Relaxed point defects in ZnBe4Te5 (R3m)

Each is one defect in a periodic cell, named by the atoms that it adds and removes. Nearby atoms may have rearranged, and its site needn't be the most stable one. Unless it was free, the lattice is the bulk crystal's, which may come from another functional.

One interstitial H atom (Be28HTe35Zn7, charge +1), loosely relaxed in r2SCAN:
71
Lattice="-8.1309 -7.0416 0 2.0327 -10.5624 0 0 -2.3472 16.6369" pbc="T T T"
Zn -4.035 -7.058 0.021
Zn -2.043 -10.553 0.059
Zn 2.012 -10.568 0.064
Zn -6.112 -10.456 0.06
Zn -0.03 -7.136 0.085
Zn -2.02 -3.536 0.053
Zn -3.688 -14.342 0.235
Te -4.08 -7.034 2.639
Te -6.117 -17.601 2.659
Te -4.091 -14.076 2.724
Te -6.116 -10.553 2.653
Te -2.048 -10.549 2.656
Te -0.011 -7.03 2.668
Te -2.058 -3.514 2.659
Be -0.013 -11.733 3.447
Be -6.104 -8.207 3.446
Be -2.046 -8.209 3.446
Be -0.013 -4.681 3.446
Be -6.128 -15.277 3.465
Be -4.068 -11.702 3.453
Be -4.062 -4.706 3.472
Te -6.124 -15.249 5.9
Te -4.09 -11.719 5.892
Te -0.024 -11.727 5.885
Te -6.122 -8.204 5.888
Te -2.057 -8.206 5.885
Te -4.082 -4.687 5.9
Te -0.028 -4.681 5.886
Be -4.079 -16.426 6.683
Be -6.118 -12.897 6.676
Be -2.048 -12.9 6.679
Be -4.083 -9.376 6.684
Be -0.022 -9.386 6.68
Be -2.048 -5.865 6.679
Be -0.017 -2.339 6.68
Te -4.095 -16.422 9.128
Te -6.127 -12.893 9.12
Te -2.067 -12.893 9.125
Te -4.095 -9.377 9.131
Te -0.032 -9.377 9.124
Te -2.068 -5.851 9.118
Te -0.032 -2.338 9.128
Be -6.123 -17.598 9.902
Be -4.089 -14.075 9.903
Be -6.122 -10.552 9.916
Be -2.056 -10.552 9.916
Be -4.087 -7.035 9.911
Be -0.031 -7.025 9.877
Be -2.062 -3.51 9.909
Te -0.066 -7.007 12.323
Te -6.139 -17.596 12.359
Te -4.106 -14.067 12.363
Te -0.043 -14.069 12.368
Te -6.137 -10.547 12.376
Te -2.068 -10.55 12.373
Te -4.098 -7.033 12.372
Be -6.167 -15.228 13.023
Be -2.068 -15.26 13.137
Be -0.033 -11.727 13.149
Be -6.121 -8.195 13.134
Be -2.056 -8.211 13.147
Be -0.036 -4.675 13.149
Be -4.094 -11.723 13.15
Te -6.301 -15.124 15.484
Te -2.02 -15.237 15.607
Te -0.012 -11.764 15.601
Te -4.067 -11.743 15.601
Te -6.118 -8.257 15.596
Te -2 -8.212 15.605
Te -0.037 -4.676 15.604
H -4.668 -15.609 15.699

One interstitial H atom (Be28HTe35Zn7, charge -1), loosely relaxed in r2SCAN:
71
Lattice="-8.1309 -7.0416 0 2.0327 -10.5624 0 0 -2.3472 16.6369" pbc="T T T"
Zn -4.011 -14.038 0.007
Zn -2.055 -10.646 0.008
Zn -0.025 -7.038 0.005
Zn -2.112 -3.467 0.016
Te -6.116 -17.593 2.619
Te -4.086 -14.08 2.631
Te -6.112 -10.556 2.614
Te -2.054 -10.552 2.634
Te -4.076 -7.027 2.621
Te -0.02 -7.032 2.628
Te -2.051 -3.509 2.635
Be -6.108 -15.253 3.422
Be -4.073 -11.74 3.419
Be -0.01 -11.728 3.414
Be -6.101 -8.21 3.398
Be -2.038 -8.213 3.418
Be -4.075 -4.686 3.422
Be -0.013 -4.684 3.411
Te -6.098 -8.206 5.844
Te -0.022 -4.68 5.85
Te -6.116 -15.246 5.87
Te -4.088 -11.744 5.863
Te -0.004 -11.725 5.86
Te -2.043 -8.211 5.865
Te -4.075 -4.687 5.871
Be -4.061 -9.41 6.646
Be 0.013 -2.339 6.644
Be -4.071 -16.422 6.657
Be -6.137 -12.893 6.706
Be -2.034 -12.905 6.657
Be 0 -9.387 6.669
Be -2.031 -5.866 6.672
Te -4.057 -16.506 9.094
Te -6.115 -12.917 9.102
Te -1.937 -12.881 9.093
Te -4.051 -9.463 9.08
Te -0.004 -9.369 9.113
Te -2.049 -5.872 9.107
Te 0.06 -2.326 9.078
Be -6.105 -17.601 9.901
Be -6.095 -10.622 9.881
Be -2.004 -10.57 9.912
Be -4.066 -7.157 9.856
Be 0.014 -6.995 9.875
Be -1.924 -3.48 9.859
Be -3.291 -14.523 10.286
H -2.154 -15.185 10.833
Be -2.1 -15.219 12.262
Te -4.104 -7.111 12.308
Te -1.979 -3.467 12.312
Te -6.128 -17.581 12.356
Te -6.126 -10.538 12.359
Te -2.054 -10.548 12.369
Te -0.05 -7.028 12.354
Te -4.206 -14.006 12.45
Be -6.172 -15.257 13.182
Be -4.094 -11.68 13.185
Be -0.014 -11.718 13.163
Be -6.133 -8.207 13.155
Be -2.058 -8.198 13.162
Be -0.009 -4.692 13.168
Te -2.046 -15.258 15.524
Te -6.116 -15.262 15.623
Te -4.072 -11.711 15.627
Te -0.046 -11.732 15.608
Te -6.119 -8.187 15.601
Te -2.048 -8.18 15.607
Te -0.028 -4.685 15.613
Zn -6.112 -12.901 16.625
Zn 2.016 -12.888 16.627
Zn -4.074 -9.36 16.634

One interstitial H atom (Be28HTe35Zn7, atomic moments summing to 0.6 μB), relaxed in r2SCAN:
71
Lattice="-8.1309 -7.0416 0 2.0327 -10.5624 0 0 -2.3472 16.6369" pbc="T T T"
Zn -6.292 -10.712 0.032
H 0.521 -4.671 0.558
Te -6.085 -17.599 2.584
Te -4.052 -14.078 2.598
Te -2.018 -10.555 2.584
Te -4.049 -7.031 2.586
Te 0.022 -7.032 2.6
Te -2.007 -3.516 2.579
Te -6.064 -10.538 2.667
Be -6.079 -15.262 3.384
Be -4.025 -11.735 3.398
Be 0.021 -11.736 3.372
Be -6.07 -8.188 3.397
Be -2.011 -8.215 3.378
Be -4.034 -4.69 3.376
Be 0.032 -4.689 3.404
Te -6.096 -15.255 5.838
Te -4.055 -11.735 5.845
Te 0.01 -11.736 5.827
Te -6.091 -8.205 5.846
Te -2.025 -8.214 5.832
Te -4.058 -4.689 5.832
Te -0.002 -4.697 5.851
Be -4.052 -16.425 6.634
Be -6.087 -12.912 6.633
Be -2.014 -12.91 6.628
Be -4.049 -9.389 6.635
Be 0.009 -9.396 6.634
Be -2.026 -5.874 6.636
Be 0.014 -2.351 6.631
Te -4.068 -16.429 9.08
Te -6.098 -12.912 9.08
Te -2.034 -12.912 9.072
Te -4.061 -9.389 9.085
Te -0.009 -9.393 9.086
Te -2.04 -5.87 9.082
Te -0.002 -2.353 9.076
Be -6.095 -17.617 9.863
Be -4.055 -14.084 9.869
Be -6.088 -10.567 9.87
Be -2.033 -10.577 9.893
Be -4.063 -7.046 9.88
Be 0.002 -7.047 9.873
Be -2.031 -3.523 9.872
Te -6.11 -17.627 12.308
Te -4.064 -14.085 12.313
Te -6.103 -10.564 12.317
Te -4.069 -7.044 12.329
Te -0.007 -7.05 12.32
Te -2.04 -3.518 12.318
Te -2.058 -10.574 12.351
Be -6.084 -15.277 13.047
Be -2.028 -15.263 13.118
Be -0.011 -11.741 13.133
Be -6.096 -8.221 13.117
Be -2.034 -8.227 13.122
Be -0.001 -4.695 13.088
Be -4.092 -11.758 13.157
Te -6.027 -15.351 15.467
Te -0.034 -4.656 15.515
Te -2.026 -15.242 15.558
Te -4.193 -11.815 15.613
Te -0.039 -11.711 15.575
Te -6.095 -8.228 15.562
Te -2.059 -8.239 15.56
Zn -4.001 -16.459 16.625
Zn -2.076 -12.891 16.592
Zn 2.009 -12.885 16.596
Zn -4.075 -9.454 16.599
Zn 0.031 -9.323 16.608
Zn -2.021 -5.879 16.583
